Relaxed structures: P6/mmm LaCu2(0001) on Fm-3m Co(111)

1 cell of LaCu2(0001) on 3 of Co(111), with [2-1-10] along [1-21]; the film is strained by +0.1% and +0.1% in the plane and −0.1% along its normal. The learned potential PET-MAD placed the film on the substrate, for up to three pairs of terminations. DFT then relaxed up to 6 Å on each side of the interface, with the rest of the substrate held and the rest of the film rigid, and the same atoms of each slab alone.

The interface (18 Co, 6 Cu and 3 La atoms), relaxed in r2SCAN+rVV10:
27
Lattice="0 4.2894 0 -3.7147 -2.1447 0 0 0 34.56" pbc="T T F"
Co -2.477 -1.43 6.779
Co -1.238 0.715 6.779
Co 0 2.86 6.779
Co -1.238 -0.715 8.801
Co -2.477 1.43 8.801
Co 0 1.43 8.801
Co -2.477 0 10.823
Co 0 0 10.823
Co -1.238 2.145 10.823
Co -3.712 0.713 12.833
Co -1.236 0.713 12.833
Co -2.473 2.857 12.833
Co -3.713 -0.717 14.852
Co -2.473 1.424 14.854
Co -1.233 3.573 14.854
Co -2.473 -0.022 16.833
Co -3.695 2.151 16.833
Co -1.25 2.15 16.829
Cu -3.709 0.706 18.826
Cu -1.229 0.713 18.826
La -2.468 2.854 20.533
Cu -3.706 0.721 22.384
Cu -1.24 0.703 22.384
La -2.476 2.858 24.293
Cu -3.703 0.716 26.245
Cu -1.227 0.717 26.246
La -2.467 2.859 27.875

The strained slab of P6/mmm LaCu2(0001) alone (6 Cu and 3 La atoms), relaxed in r2SCAN+rVV10:
9
Lattice="0 4.2894 0 -3.7147 -2.1447 0 0 0 22.4" pbc="T T F"
Cu -1.235 0.716 6.603
Cu -0.003 2.849 6.603
La -2.476 2.855 8.356
Cu -3.708 0.722 10.307
Cu -1.242 0.703 10.307
La -2.472 2.859 12.188
Cu -3.7 0.718 14.141
Cu -1.224 0.718 14.142
La -2.463 2.861 15.771

The interface (18 Co, 6 Cu and 3 La atoms), relaxed in r2SCAN+rVV10:
27
Lattice="0 4.2894 0 -3.7147 -2.1447 0 0 0 35.84" pbc="T T F"
Co -2.477 -1.43 7.025
Co -1.238 0.715 7.025
Co 0 2.86 7.025
Co -1.238 -0.715 9.047
Co -2.477 1.43 9.047
Co 0 1.43 9.047
Co -2.477 0 11.069
Co 0 0 11.069
Co -1.238 2.145 11.069
Co -3.711 0.717 13.079
Co -1.232 0.711 13.079
Co -2.476 2.856 13.079
Co -3.71 -0.7 15.094
Co -2.454 1.417 15.093
Co -1.249 3.563 15.094
Co -3.711 2.143 16.982
Co -2.479 0.002 17.153
Co -1.241 2.147 17.154
La -0.05 0.031 19.525
Cu -2.519 0.03 21.455
Cu -1.279 2.178 21.455
La -0.04 0.034 23.318
Cu -2.508 0.034 25.179
Cu -1.269 2.179 25.18
La -0.024 0.036 27.099
Cu -1.262 2.184 28.849
Cu -2.502 0.039 28.852

The strained slab of P6/mmm LaCu2(0001) alone (6 Cu and 3 La atoms), relaxed in r2SCAN+rVV10:
9
Lattice="0 4.2894 0 -3.7147 -2.1447 0 0 0 22.4" pbc="T T F"
La -0.027 0.033 6.604
Cu -2.5 0.037 8.261
Cu -1.267 2.174 8.261
La -0.028 0.033 10.204
Cu -2.502 0.037 12.095
Cu -1.263 2.181 12.096
La -0.018 0.039 14.015
Cu -2.496 0.042 15.768
Cu -1.256 2.187 15.765
